Relaxed structures from a DFT study of these cases:
- an O vacancy with added 2 F near the interface of amorphous HfO2 on amorphous In3GaZn2O8
- an O vacancy near the interface of amorphous HfO2 on amorphous In3GaZn2O8

They can include metastable forms and reference structures, such as a clean host or a free molecule. Learned potentials proposed many of the starting structures, and made any amorphous part.

A periodic cell (F2Ga10Hf40In30O159Zn20), relaxed in r2SCAN:
261
Lattice="11 0 0 0 11 0 0 0 26.6804" pbc="T T T"
In 1.714 9.219 0.236
O 4.351 5.706 0.312
O 4.758 0.109 0.642
O 3.474 8.251 0.709
Ga 0.873 4.113 0.788
O 10.546 5.43 0.968
Zn 5.075 1.929 1.133
In 9.771 1.867 1.057
O 0.387 7.789 1.114
Zn 6.857 7.312 1.406
O 7.348 9.759 1.394
O 7.013 5.262 1.453
O 8.804 7.364 1.55
In 9.609 9.404 1.785
In 1.986 0.933 1.898
O 0.667 2.6 1.946
O 0.708 10.24 1.879
O 1.955 5.069 2.031
In 4.857 9.515 1.952
In 3.655 6.507 2.08
Zn 7.207 0.388 2.437
In 8.896 5.289 2.354
Ga 0.729 6.477 2.422
O 9.214 0.416 2.475
O 3.593 2.186 2.484
O 6.503 2.278 2.494
Zn 5.939 4.112 2.522
O 5.383 7.613 2.739
O 9.2 3.217 2.776
O 3.118 10.413 2.967
Zn 3.029 3.817 3.338
O 2.118 7.378 3.274
O 4.604 5.039 3.481
O 5.751 10.688 3.589
O 10.493 5.975 3.687
In 1.511 9.276 3.7
Zn 4.208 0.842 3.881
O 10.235 9.104 3.874
Zn 7.794 2.48 3.99
In 0.018 3.378 4.032
O 7.87 5.621 4.239
O 0.647 1.29 4.317
In 9.927 0.125 4.544
In 5.745 6.589 4.666
In 9.218 7.391 4.687
O 1.854 3.978 4.82
O 7.982 0.696 4.931
O 7.26 8.104 4.867
In 6.61 9.937 5.368
O 3.47 1.354 5.525
O 9.76 3.661 5.644
O 7.029 3.108 5.68
O 3.818 6.935 5.674
O 1.817 9.323 5.761
Ga 8.06 4.669 5.871
In 2.598 5.293 6.25
In 1.511 1.132 6.261
O 6.296 5.526 6.371
O 4.72 9.721 6.362
O 10.62 0.024 6.545
Ga 3.324 8.486 6.528
O 9.872 7.95 6.565
Ga 4.236 0.426 6.939
Zn 5.478 3.598 6.887
In 7.608 1.442 6.963
Zn 0.304 9.165 7.003
O 7.459 10.367 7.218
O 5.552 1.583 7.427
O 3.812 4.256 7.518
O 8.801 5.321 7.457
O 0.982 5.541 7.476
In 10.557 3.979 7.676
O 2.703 0.292 7.919
O 0.828 2.256 7.931
Ga 9.119 7.059 7.95
O 9.058 2.332 8.085
Zn 6.329 6.071 8.184
O 2.804 8.094 8.255
In 10.281 0.575 8.579
O 7.509 7.565 8.747
O 6.318 4.084 8.807
O 0.475 9.762 8.874
Zn 1.445 6.722 8.983
In 7.007 9.682 9.107
O 10.391 7.022 9.287
Zn 5.409 1.318 9.448
Zn 2.103 1.936 9.367
In 2.614 9.786 9.534
In 4.297 4.458 9.577
O 4.962 10.384 9.588
O 7.277 1.2 9.71
O 9.032 10.027 9.74
In 8 3.357 9.762
O 10.028 4.237 9.802
O 5.251 6.431 9.83
O 3.964 2.438 9.883
O 2.626 5.643 10.232
Ga 10.489 8.795 10.263
O 10.413 1.203 10.528
O 2.295 0.45 10.746
O 1.317 8.013 10.706
Ga 9.783 5.904 10.78
In 6.991 7.061 11.009
In 3.736 7.185 11.121
O 1.634 2.958 11.187
O 7.986 5.255 11.166
O 6.631 9.092 11.175
In 8.515 0.562 11.267
O 9.147 7.656 11.334
In 10.588 3.031 11.606
O 3.529 9.154 11.577
Ga 5.135 10.128 11.569
O 8.476 2.69 11.776
Zn 0.749 0.382 11.856
In 3.543 1.918 11.933
O 4.049 4.076 12.078
In 2.015 4.783 12.107
O 10.786 9.69 12.075
O 5.422 0.898 12.221
O 10.855 5.238 12.174
O 5.38 6.757 12.538
In 1.327 8.345 12.783
Zn 8.031 4.213 12.906
In 9.118 8.791 13.107
O 8.06 10.693 13.057
O 10.797 1.5 13.157
O 2.579 6.588 13.168
Ga 4.968 5.099 13.266
O 2.594 0.992 13.566
O 5.194 9.855 13.647
O 6.382 4.094 13.803
O 1.209 3.911 13.947
O 10.699 7.5 13.87
Zn 5.861 8.051 13.969
O 7.709 7.681 14.055
Hf 6.344 0.427 14.219
Zn 3.37 10.362 14.325
O 9.19 4.587 14.406
Hf 10.966 5.584 14.37
Zn 9.762 0.705 14.679
Hf 1.167 2.017 14.698
O 2.234 8.77 14.652
O 4.298 5.291 14.999
O 5.188 1.938 15.098
Hf 3.127 7 15.34
O 8.062 0.443 15.408
O 0.466 10.934 15.373
Zn 8.281 6.706 15.56
O 10.415 2.417 15.669
O 4.893 7.969 15.651
Hf 5.799 3.902 15.779
O 1.485 5.898 15.809
O 5.811 10.747 16.129
O 2.452 2.369 16.227
O 10.001 5.955 16.242
O 3.09 10.721 16.27
O 7.475 2.819 16.385
Hf 9.251 3.868 16.426
O 6.937 5.454 16.384
Hf 1.349 9.744 16.682
Hf 4.327 1.183 16.843
O 7.663 7.933 17.035
O 2.474 7.831 17.247
Hf 5.828 8.933 17.17
Hf 7.811 0.94 17.327
O 4.628 3.42 17.353
O 10.798 8.294 17.354
O 0.153 4.122 17.578
Hf 0.655 6.426 17.627
O 9.509 10.709 17.669
Hf 2.039 3.323 17.909
O 8.647 4.675 18.208
O 5.945 1.276 18.292
O 9.248 2.102 18.256
Hf 7.086 6.035 18.345
Hf 9.056 8.828 18.328
O 5.322 7.395 18.408
O 7.232 10.041 18.429
O 4.511 9.93 18.468
O 1.301 10.701 18.476
O 3.368 1.874 18.681
O 2.196 5.195 18.702
O 0.892 2.164 19.132
Hf 10.491 0.575 19.252
Hf 5.234 3 19.428
Hf 10.081 3.707 19.418
O 6.01 4.804 19.35
Hf 3.649 8.186 19.391
O 10.704 5.91 19.491
O 8.355 7.213 19.485
O 1.542 7.754 19.766
O 10.098 9.459 19.959
Hf 5.946 10.728 19.985
Hf 2.506 0.687 20.107
O 6.836 2.383 20.461
Hf 1.565 5.81 20.619
O 3.671 6.562 20.618
O 4.532 1.017 20.749
O 9.817 1.991 20.718
O 8.725 4.537 20.715
O 5.084 9.042 20.808
O 2.743 9.75 20.754
O 0.635 0.215 21.024
O 0.489 4.031 21.04
O 4.295 3.682 21.119
Hf 9.322 6.378 21.123
O 7.56 10.6 21.117
Hf 0.742 9.095 21.224
O 2.287 1.974 21.714
Hf 7.529 3.444 21.915
O 0.128 7.012 21.889
Hf 0.307 2.188 22.083
O 7.979 7.571 22.079
Hf 4.441 5.506 22.187
O 6.455 5.135 22.388
O 2.296 5.638 22.512
Hf 4.037 9.2 22.604
Hf 8.11 9.494 22.616
Hf 4.11 2.174 22.655
O 2.044 8.564 22.836
O 10.176 9.438 22.78
O 8.948 5.369 23.076
F 6.076 9.653 23.085
O 4.014 0.13 23.182
O 6.193 2.288 23.2
O 8.88 2.612 23.271
O 4.771 7.315 23.293
O 4.08 4.074 23.607
O 0.589 0.693 23.73
O 0.412 3.275 23.836
Hf 7.364 6.478 23.83
Hf 1.383 6.873 23.794
O 8.521 10.883 24.276
O 7.714 8.384 24.464
Hf 7.478 1.703 24.601
O 3.225 1.956 24.64
Hf 9.699 4.226 24.608
Hf 10.477 10.26 24.651
O 10.967 5.927 24.922
O 3.817 9.217 24.888
O 5.824 5.777 25.011
O 2.802 6.27 25.055
O 6.132 0.231 25.189
O 0.568 8.523 25.208
Hf 4.081 0.163 25.306
Hf 1.135 1.934 25.272
O 8.04 3.38 25.536
Hf 4.483 7.338 25.539
Hf 3.864 4.256 25.581
O 8.501 5.969 25.564
Hf 7.321 9.732 26
O 10.725 0.653 26.166
O 5.326 3.127 26.349
O 10.612 3.191 26.261
O 2.174 3.509 26.331
Zn 6.781 4.635 26.327
Hf 10.04 7.11 26.342
O 9.364 9.206 26.306
O 2.26 0.294 26.422
O 6.05 8.243 26.529
F 8.025 1.002 26.671

A periodic cell (F2Ga10Hf40In30O159Zn20), relaxed in r2SCAN:
261
Lattice="11 0 0 0 11 0 0 0 26.6804" pbc="T T T"
O 4.287 5.765 0.319
In 1.705 9.248 0.263
O 4.984 0.04 0.53
Ga 0.865 4.111 0.714
O 3.466 8.28 0.714
F 8.296 3.442 0.846
O 10.52 5.403 0.936
In 9.711 1.934 1.046
Zn 5.048 1.877 1.13
O 0.379 7.799 1.114
O 7.413 9.765 1.401
O 6.904 5.412 1.473
Zn 6.88 7.405 1.47
O 8.833 7.348 1.59
In 9.594 9.399 1.768
O 0.596 2.638 1.873
O 0.67 10.234 1.889
In 1.861 0.969 1.993
O 1.943 5.062 1.983
In 4.806 9.532 1.964
In 3.645 6.523 2.119
In 8.833 5.147 2.314
O 9.204 0.439 2.43
O 3.542 2.17 2.437
Zn 5.916 4.107 2.428
Ga 0.699 6.45 2.389
Zn 7.205 0.39 2.469
O 6.368 2.248 2.62
O 5.346 7.656 2.775
O 3.087 10.432 2.947
O 9.251 3.182 3.091
Zn 3.026 3.824 3.295
O 2.076 7.357 3.274
O 4.598 5.035 3.46
O 5.737 10.669 3.581
O 10.483 5.906 3.652
In 1.495 9.257 3.705
Zn 4.226 0.876 3.847
O 10.225 9.123 3.876
Zn 7.722 2.482 4.046
In 0.023 3.497 4.131
O 0.685 1.324 4.267
O 7.879 5.596 4.261
In 9.935 0.183 4.487
In 9.222 7.364 4.628
In 5.768 6.562 4.656
O 1.905 3.985 4.825
O 7.271 8.092 4.838
O 7.973 0.667 4.934
In 6.622 9.915 5.363
O 3.483 1.357 5.502
O 3.829 6.933 5.665
O 7.077 3.104 5.768
O 9.827 3.769 5.789
O 1.824 9.313 5.76
Ga 8.094 4.681 5.923
In 1.524 1.152 6.237
In 2.63 5.296 6.267
O 6.295 5.523 6.384
O 4.728 9.719 6.352
O 10.63 0.056 6.505
O 9.876 7.911 6.531
Ga 3.336 8.482 6.523
Ga 4.244 0.425 6.911
Zn 5.497 3.593 6.911
In 7.628 1.411 6.993
Zn 0.271 9.176 6.955
O 7.465 10.342 7.223
O 5.561 1.564 7.432
O 3.821 4.233 7.536
O 1.021 5.558 7.503
O 8.739 5.329 7.568
In 10.586 4.012 7.749
O 2.715 0.304 7.9
O 0.846 2.26 7.934
Ga 9.121 7.08 7.952
O 9.07 2.317 8.124
Zn 6.382 6.059 8.199
O 2.848 8.098 8.264
In 10.321 0.586 8.569
O 6.317 4.07 8.835
O 7.517 7.593 8.768
O 0.483 9.759 8.838
Zn 1.467 6.753 8.989
In 7.013 9.701 9.124
O 10.399 7.036 9.292
Zn 5.403 1.311 9.441
Zn 2.13 1.939 9.355
In 2.626 9.799 9.514
In 4.307 4.466 9.589
O 4.945 10.376 9.611
O 7.269 1.162 9.715
O 9.054 10.031 9.744
In 8.011 3.359 9.762
O 10.053 4.243 9.834
O 5.275 6.431 9.839
O 3.975 2.442 9.895
O 2.644 5.663 10.247
Ga 10.504 8.806 10.254
O 10.437 1.206 10.527
O 2.309 0.453 10.736
O 1.334 8.038 10.695
Ga 9.797 5.919 10.79
In 7.011 7.077 11.009
In 3.766 7.208 11.108
O 1.652 2.966 11.2
O 8.003 5.264 11.169
O 6.635 9.104 11.192
In 8.539 0.561 11.259
O 9.16 7.667 11.345
In 10.604 3.034 11.609
O 3.527 9.158 11.63
Ga 5.133 10.133 11.579
Zn 0.767 0.384 11.85
O 8.486 2.69 11.769
In 3.552 1.923 11.935
O 4.06 4.083 12.081
In 2.029 4.798 12.111
O 10.807 9.695 12.079
O 5.425 0.898 12.239
O 10.871 5.255 12.186
O 5.395 6.773 12.547
In 1.355 8.358 12.78
Zn 8.046 4.219 12.898
In 9.139 8.8 13.113
O 8.08 10.704 13.057
O 10.81 1.502 13.152
O 2.585 6.599 13.191
Ga 4.987 5.11 13.256
O 2.599 0.985 13.563
O 5.211 9.858 13.68
O 6.395 4.099 13.797
O 10.723 7.517 13.88
O 1.225 3.928 13.956
Zn 5.877 8.053 13.99
O 7.727 7.697 14.068
Hf 6.358 0.43 14.214
Zn 3.382 10.364 14.328
O 9.2 4.596 14.401
Hf 10.978 5.601 14.376
Zn 9.772 0.707 14.672
Hf 1.176 2.031 14.681
O 2.24 8.773 14.679
O 4.306 5.295 14.989
O 5.191 1.935 15.089
Hf 3.141 6.992 15.34
O 8.07 0.458 15.399
O 0.474 10.935 15.373
O 10.428 2.42 15.65
Zn 8.285 6.709 15.566
O 4.898 7.978 15.674
Hf 5.802 3.905 15.765
O 1.494 5.915 15.828
O 2.464 2.369 16.21
O 10.001 5.961 16.247
O 5.853 10.764 16.172
O 3.116 10.713 16.283
O 7.467 2.821 16.371
Hf 9.253 3.858 16.408
O 6.922 5.469 16.373
Hf 1.364 9.729 16.65
Hf 4.331 1.202 16.835
O 7.639 7.956 17.036
Hf 5.813 8.944 17.2
Hf 7.78 0.933 17.316
O 4.625 3.43 17.342
O 2.51 7.827 17.285
O 10.805 8.296 17.362
O 0.156 4.121 17.562
Hf 0.656 6.426 17.647
O 9.471 10.688 17.644
Hf 2.042 3.325 17.889
O 9.256 2.097 18.189
O 8.63 4.661 18.185
O 5.927 1.281 18.294
Hf 7.072 6.024 18.339
Hf 9.043 8.811 18.319
O 5.308 7.392 18.426
O 4.493 9.907 18.528
O 7.226 10.038 18.528
O 1.294 10.665 18.459
O 3.359 1.875 18.662
O 2.197 5.188 18.71
O 0.9 2.141 19.087
Hf 10.493 0.569 19.188
O 5.983 4.818 19.348
Hf 5.223 3.003 19.419
Hf 10.069 3.684 19.386
Hf 3.6 8.149 19.355
O 10.69 5.875 19.482
O 8.347 7.193 19.471
O 1.489 7.718 19.73
O 10.007 9.474 19.989
Hf 5.907 10.709 20.04
Hf 2.493 0.669 20.073
O 6.843 2.43 20.432
O 9.812 1.941 20.63
Hf 1.533 5.771 20.628
O 4.51 1.041 20.715
O 8.719 4.512 20.679
O 3.625 6.584 20.652
O 2.719 9.709 20.727
O 5.095 9.048 20.913
O 0.619 0.183 20.983
O 0.474 3.984 21.015
O 4.261 3.686 21.113
Hf 9.309 6.349 21.112
Hf 0.707 9.071 21.176
O 7.334 10.658 21.41
O 2.272 1.911 21.704
Hf 7.519 3.473 21.908
O 0.112 6.978 21.864
Hf 0.258 2.127 22.055
O 8.006 7.571 22.071
Hf 4.395 5.48 22.203
O 6.415 5.155 22.377
O 2.26 5.616 22.526
Hf 4.105 2.138 22.623
Hf 3.915 9.123 22.588
Hf 8.215 9.471 22.633
O 1.968 8.557 22.812
O 10.226 9.382 22.787
O 8.896 5.364 23.029
O 4.2 0.026 23.114
O 6.196 2.26 23.099
O 8.986 2.519 23.107
O 4.807 7.341 23.261
O 4.076 4.03 23.619
O 0.585 0.668 23.716
O 0.451 3.252 23.766
Hf 7.258 6.51 23.796
Hf 1.346 6.861 23.809
O 7.269 8.584 24.248
O 8.593 10.856 24.235
Hf 7.52 1.67 24.448
O 3.207 1.832 24.548
Hf 9.742 4.191 24.479
Hf 10.509 10.243 24.685
O 3.771 9.193 24.845
O 10.924 5.905 24.895
O 6.141 0.206 24.972
O 5.76 5.769 25.024
O 2.802 6.307 25.02
O 7.888 3.53 25.077
O 0.582 8.506 25.23
Hf 4.102 0.122 25.263
Hf 1.151 1.911 25.252
O 8.409 6.187 25.496
Hf 3.907 4.31 25.6
Hf 4.479 7.36 25.583
Hf 7.257 9.798 26.008
O 10.607 3.167 26.136
O 10.758 0.61 26.184
O 9.271 9.125 26.191
O 2.186 3.519 26.253
Zn 6.869 4.628 26.349
O 5.305 3.171 26.434
Hf 10.015 7.087 26.36
O 2.327 0.3 26.466
F 7.992 0.994 26.51
O 6.046 8.272 26.555

A periodic cell (F2Ga10Hf40In30O159Zn20), relaxed in r2SCAN:
261
Lattice="11 0 0 0 11 0 0 0 26.6804" pbc="T T T"
O 4.288 5.765 0.319
In 1.706 9.248 0.263
O 4.984 0.04 0.53
Ga 0.866 4.11 0.714
O 3.468 8.279 0.714
F 8.299 3.444 0.844
O 10.521 5.403 0.936
In 9.711 1.934 1.046
Zn 5.048 1.877 1.131
O 0.381 7.798 1.114
O 7.414 9.765 1.401
O 6.905 5.412 1.473
Zn 6.881 7.406 1.471
O 8.835 7.348 1.59
In 9.595 9.399 1.768
O 0.597 2.637 1.873
O 0.671 10.233 1.889
In 1.861 0.969 1.994
O 1.944 5.061 1.984
In 4.807 9.532 1.964
In 3.646 6.522 2.119
In 8.834 5.147 2.314
O 9.205 0.439 2.429
O 3.543 2.17 2.438
Zn 5.916 4.107 2.427
Ga 0.7 6.449 2.389
Zn 7.206 0.389 2.469
O 6.371 2.248 2.619
O 5.347 7.655 2.775
O 3.087 10.431 2.947
O 9.251 3.182 3.09
Zn 3.027 3.823 3.297
O 2.078 7.356 3.273
O 4.599 5.034 3.46
O 5.737 10.668 3.581
O 10.484 5.905 3.652
In 1.495 9.256 3.705
Zn 4.226 0.875 3.847
O 10.226 9.123 3.876
Zn 7.723 2.481 4.046
In 0.023 3.498 4.131
O 0.686 1.325 4.266
O 7.881 5.596 4.261
In 9.936 0.183 4.488
In 9.223 7.364 4.628
In 5.768 6.561 4.656
O 1.906 3.984 4.826
O 7.272 8.091 4.838
O 7.974 0.667 4.933
In 6.623 9.915 5.363
O 3.484 1.357 5.501
O 3.83 6.932 5.666
O 7.077 3.104 5.767
O 9.827 3.768 5.788
O 1.825 9.311 5.76
Ga 8.094 4.681 5.923
In 1.525 1.155 6.237
In 2.631 5.296 6.268
O 6.295 5.522 6.383
O 4.729 9.719 6.352
O 10.632 0.056 6.505
O 9.876 7.912 6.531
Ga 3.337 8.482 6.523
Ga 4.244 0.425 6.911
Zn 5.498 3.592 6.911
In 7.629 1.411 6.993
Zn 0.272 9.176 6.955
O 7.466 10.341 7.223
O 5.562 1.564 7.431
O 3.821 4.232 7.537
O 1.022 5.558 7.504
O 8.74 5.329 7.568
In 10.586 4.012 7.748
O 2.715 0.304 7.9
O 0.846 2.261 7.934
Ga 9.121 7.08 7.952
O 9.07 2.317 8.124
Zn 6.382 6.058 8.198
O 2.849 8.098 8.265
In 10.322 0.586 8.569
O 6.318 4.069 8.834
O 7.518 7.593 8.767
O 0.484 9.759 8.838
Zn 1.467 6.753 8.989
In 7.014 9.701 9.124
O 10.399 7.035 9.292
Zn 5.403 1.31 9.44
Zn 2.13 1.939 9.355
In 2.627 9.8 9.513
In 4.308 4.465 9.589
O 4.944 10.376 9.611
O 7.269 1.162 9.715
O 9.055 10.031 9.744
In 8.011 3.358 9.762
O 10.053 4.243 9.834
O 5.276 6.431 9.839
O 3.976 2.442 9.895
O 2.645 5.663 10.247
Ga 10.505 8.805 10.254
O 10.437 1.206 10.527
O 2.309 0.452 10.736
O 1.334 8.037 10.694
Ga 9.798 5.919 10.79
In 7.012 7.076 11.009
In 3.767 7.209 11.107
O 1.652 2.965 11.2
O 8.003 5.264 11.169
O 6.635 9.103 11.191
In 8.539 0.561 11.259
O 9.161 7.667 11.345
In 10.604 3.034 11.609
O 3.527 9.158 11.63
Ga 5.133 10.133 11.578
Zn 0.767 0.384 11.849
O 8.487 2.689 11.769
In 3.553 1.923 11.935
O 4.06 4.082 12.081
In 2.03 4.798 12.111
O 10.808 9.695 12.078
O 5.426 0.897 12.239
O 10.871 5.254 12.185
O 5.395 6.773 12.547
In 1.356 8.358 12.779
Zn 8.046 4.219 12.898
In 9.14 8.8 13.113
O 8.079 10.702 13.056
O 10.81 1.502 13.152
O 2.585 6.598 13.191
Ga 4.987 5.109 13.255
O 2.6 0.985 13.563
O 5.211 9.857 13.68
O 6.396 4.098 13.796
O 10.724 7.517 13.879
O 1.226 3.928 13.956
Zn 5.878 8.052 13.99
O 7.728 7.696 14.068
Hf 6.359 0.43 14.214
Zn 3.383 10.364 14.328
O 9.201 4.595 14.401
Hf 10.979 5.6 14.376
Zn 9.774 0.707 14.673
Hf 1.178 2.031 14.68
O 2.24 8.772 14.679
O 4.308 5.295 14.989
O 5.193 1.935 15.089
Hf 3.142 6.991 15.339
O 8.072 0.459 15.398
O 0.476 10.934 15.373
O 10.43 2.42 15.65
Zn 8.286 6.709 15.566
O 4.899 7.978 15.673
Hf 5.803 3.904 15.765
O 1.494 5.914 15.827
O 2.466 2.368 16.21
O 10.002 5.96 16.246
O 5.855 10.764 16.172
O 3.118 10.712 16.283
O 7.468 2.821 16.371
Hf 9.254 3.858 16.408
O 6.923 5.468 16.372
Hf 1.366 9.728 16.65
Hf 4.332 1.202 16.834
O 7.64 7.955 17.036
Hf 5.814 8.943 17.2
Hf 7.781 0.933 17.315
O 4.626 3.429 17.342
O 2.51 7.826 17.284
O 10.806 8.295 17.362
O 0.157 4.12 17.562
Hf 0.657 6.425 17.647
O 9.472 10.687 17.643
Hf 2.043 3.325 17.888
O 9.257 2.096 18.189
O 8.632 4.661 18.185
O 5.928 1.281 18.294
Hf 7.073 6.023 18.338
Hf 9.044 8.81 18.319
O 5.309 7.391 18.425
O 4.494 9.906 18.528
O 7.226 10.037 18.528
O 1.296 10.664 18.459
O 3.36 1.875 18.662
O 2.198 5.188 18.71
O 0.901 2.14 19.087
Hf 10.494 0.568 19.188
O 5.984 4.817 19.347
Hf 5.224 3.002 19.419
Hf 10.069 3.684 19.385
Hf 3.601 8.149 19.355
O 10.691 5.875 19.481
O 8.348 7.192 19.471
O 1.49 7.717 19.73
O 10.008 9.473 19.989
Hf 5.907 10.709 20.039
Hf 2.494 0.669 20.072
O 6.844 2.43 20.431
O 9.813 1.941 20.629
Hf 1.534 5.77 20.627
O 4.511 1.041 20.715
O 8.72 4.511 20.678
O 3.626 6.583 20.652
O 2.72 9.708 20.727
O 5.096 9.047 20.913
O 0.62 0.182 20.983
O 0.475 3.983 21.014
O 4.262 3.686 21.113
Hf 9.31 6.348 21.112
Hf 0.708 9.07 21.176
O 7.334 10.657 21.41
O 2.273 1.911 21.704
Hf 7.521 3.472 21.908
O 0.113 6.977 21.864
Hf 0.259 2.126 22.054
O 8.007 7.57 22.07
Hf 4.396 5.479 22.203
O 6.416 5.154 22.377
O 2.261 5.615 22.526
Hf 4.106 2.137 22.623
Hf 3.916 9.123 22.587
Hf 8.217 9.47 22.633
O 1.969 8.557 22.812
O 10.227 9.381 22.787
O 8.897 5.363 23.028
O 4.2 0.025 23.114
O 6.197 2.259 23.099
O 8.987 2.518 23.107
O 4.808 7.34 23.261
O 4.077 4.03 23.619
O 0.587 0.668 23.716
O 0.451 3.252 23.766
Hf 7.259 6.509 23.796
Hf 1.347 6.86 23.809
O 7.271 8.582 24.247
O 8.594 10.855 24.235
Hf 7.521 1.67 24.447
O 3.208 1.832 24.548
Hf 9.743 4.191 24.479
Hf 10.51 10.242 24.685
O 3.772 9.193 24.845
O 10.925 5.904 24.895
O 6.142 0.205 24.972
O 5.761 5.769 25.024
O 2.804 6.306 25.019
O 7.888 3.53 25.076
O 0.583 8.505 25.23
Hf 4.103 0.121 25.263
Hf 1.151 1.91 25.252
O 8.411 6.185 25.496
Hf 3.908 4.31 25.6
Hf 4.481 7.359 25.583
Hf 7.258 9.797 26.008
O 10.608 3.166 26.136
O 10.758 0.609 26.183
O 9.272 9.124 26.191
O 2.187 3.519 26.252
Zn 6.87 4.627 26.349
O 5.306 3.171 26.435
Hf 10.016 7.087 26.36
O 2.328 0.3 26.465
F 7.993 0.994 26.509
O 6.048 8.271 26.554
